Relaxed crystal structures

BeSiN2 (P3m1), relaxed in PBE:
{"group": "P3m1", "cell": {"a": 2.77, "c": 4.588}, "sites": [["Si", "1a", 0, 0, 0], ["N", "1b", "1/3", "2/3", 0.1869], ["Be", "1b", "1/3", "2/3", 0.5493], ["N", "1c", "2/3", "1/3", 0.727]]}

Si3B2N6 (P31m), relaxed in PBE:
{"group": "P31m", "cell": {"a": 5.021, "c": 4.506}, "sites": [["B", "2b", "1/3", "2/3", 0], ["Si", "3c", 0.3385, 0, 0.5333], ["N", "2b", "1/3", "2/3", 0.3605], ["N", "1a", 0, 0, 0.4477], ["N", "3c", 0.4572, 0, 0.8831]]}

BeSiN2 (P2/m), relaxed in PBE:
{"group": "P2/m", "cell": {"a": 4.881, "b": 2.734, "c": 4.604, "beta": 90.43}, "sites": [["Si", "1a", 0, 0, 0], ["Si", "1e", 0.5, 0.5, 0], ["N", "2m", 0.3412, 0, 0.221], ["N", "2n", 0.8254, 0.5, 0.2277], ["Be", "2m", 0.2776, 0, 0.5697]]}

BeSiN2 (P21/m), relaxed in PBE:
{"group": "P2_1/m", "cell": {"a": 5.08, "b": 2.685, "c": 5.139, "beta": 87.07}, "sites": [["Si", "2e", 0.6935, 0.25, -0.1131], ["N", "2e", 0.1401, 0.25, 0.3109], ["N", "2e", 0.6584, 0.75, 0.1405], ["Be", "2e", 0.114, 0.25, 0.6418]]}
